Relaxed structures from a DFT study of the aqueous cleavage of the Si-O bond of Si(OH)F2-OSiH3 (a cluster model of SiO2) by HCl; 3 further explicit waters, its parts already together

They can include metastable forms and fragments. Learned potentials proposed many of the starting structures.

The reactants' complex (1 Cl, 2 F, 11 H, 5 O and 2 Si atoms, singlet), relaxed in B3LYP-D4 in a continuum of water:
21
pbc="F F F"
O -1.009 -2.002 0.431
Si 0.589 -1.949 0.464
F 1.094 -3.419 0.827
F 1.112 -1.056 1.695
O 1.319 -1.426 -0.847
Si 1.558 -0.992 -2.426
Cl -2.584 0.291 -0.736
O 0.194 1.704 -0.86
O -1.969 1.309 2.163
O 0.457 1.741 1.634
H -1.549 -1.261 0.032
H 2.499 0.147 -2.457
H 0.264 -0.632 -3.042
H 2.147 -2.156 -3.128
H -0.706 1.303 -0.953
H 0.134 2.584 -1.267
H 0.411 1.77 0.582
H -2.099 0.582 2.794
H -2.288 0.962 1.292
H -0.534 1.563 1.933
H 0.962 0.938 1.868

The products' complex (1 Cl, 2 F, 11 H, 5 O and 2 Si atoms, singlet), relaxed in B3LYP-D4 in a continuum of water:
21
pbc="F F F"
O -0.178 -2.422 -0.643
Si -1.528 -1.449 -0.667
F -0.783 -0.347 -1.655
F -2.687 -1.783 -1.748
O -0.025 1.633 0.903
Si -0.406 3.194 0.478
Cl -2.582 -3.058 0.761
O -1.835 -0.305 0.492
O 2.372 0.511 0.546
O 2.227 -1.503 -0.845
H -2.282 -0.629 1.29
H 0.829 3.983 0.682
H -0.831 3.268 -0.942
H -1.497 3.719 1.336
H 2.282 -0.599 -0.223
H 1.282 -1.879 -0.798
H -0.715 0.929 0.777
H 2.724 0.29 1.424
H -0.246 -3.224 -0.1
H 2.4 -1.256 -1.771
H 1.477 0.927 0.701

An intermediate (1 Cl, 2 F, 11 H, 5 O and 2 Si atoms, singlet), relaxed in B3LYP-D4 in a continuum of water:
21
pbc="F F F"
O 1.592 0.033 1.597
Si 0.032 -0.482 1.798
F -0.375 -1.332 3.112
F 0.317 -1.871 0.899
O -1.179 0.036 0.847
Si -2.167 1.309 0.492
Cl -0.266 1.492 3.214
O 2.551 0.386 -0.943
O -0.577 -1.968 -1.688
O 0.597 0.116 -2.478
H 1.795 0.852 2.077
H -3.158 1.533 1.568
H -2.879 0.931 -0.753
H -1.383 2.54 0.247
H -1.544 -1.9 -1.731
H 0.062 -0.73 -2.168
H 2.263 0.212 -0.012
H -0.359 -2.009 -0.732
H 3.234 -0.275 -1.138
H 1.425 0.237 -1.826
H 0.019 0.893 -2.382

An intermediate (1 Cl, 2 F, 11 H, 5 O and 2 Si atoms, singlet), relaxed in B3LYP-D4 in a continuum of water:
21
pbc="F F F"
O -0.107 0.932 -1.916
Si -1.561 0.254 -1.675
F -1.752 -1.354 -1.769
F -2.823 1.144 -1.161
O -1.215 -0.028 0.161
Si -1.614 0.971 1.471
Cl -2.191 0.501 -3.769
O 0.175 -2.007 0.737
O 1.571 1.375 0.108
O 2.726 -1.09 0.669
H 0.503 1.071 -1.137
H -1.366 2.373 1.085
H -0.731 0.544 2.575
H -3.033 0.765 1.826
H 0.058 -2.727 0.096
H -0.621 -0.882 0.381
H 1.134 -1.754 0.694
H 2.263 1.997 -0.164
H 2.047 0.541 0.325
H 3.231 -1.19 1.493
H 3.306 -1.436 -0.029

A reactant or product on its own (1 Cl, 2 F, 1 H, 1 O and 1 Si atoms, singlet), relaxed in B3LYP-D4 in a continuum of water:
6
pbc="F F F"
O -0.949 0.877 -0.179
Si 0.102 -0.323 -0.052
F -0.73 -1.667 -0.208
F 1.171 -0.323 -1.231
Cl 1.123 -0.372 1.698
H -0.717 1.808 -0.028
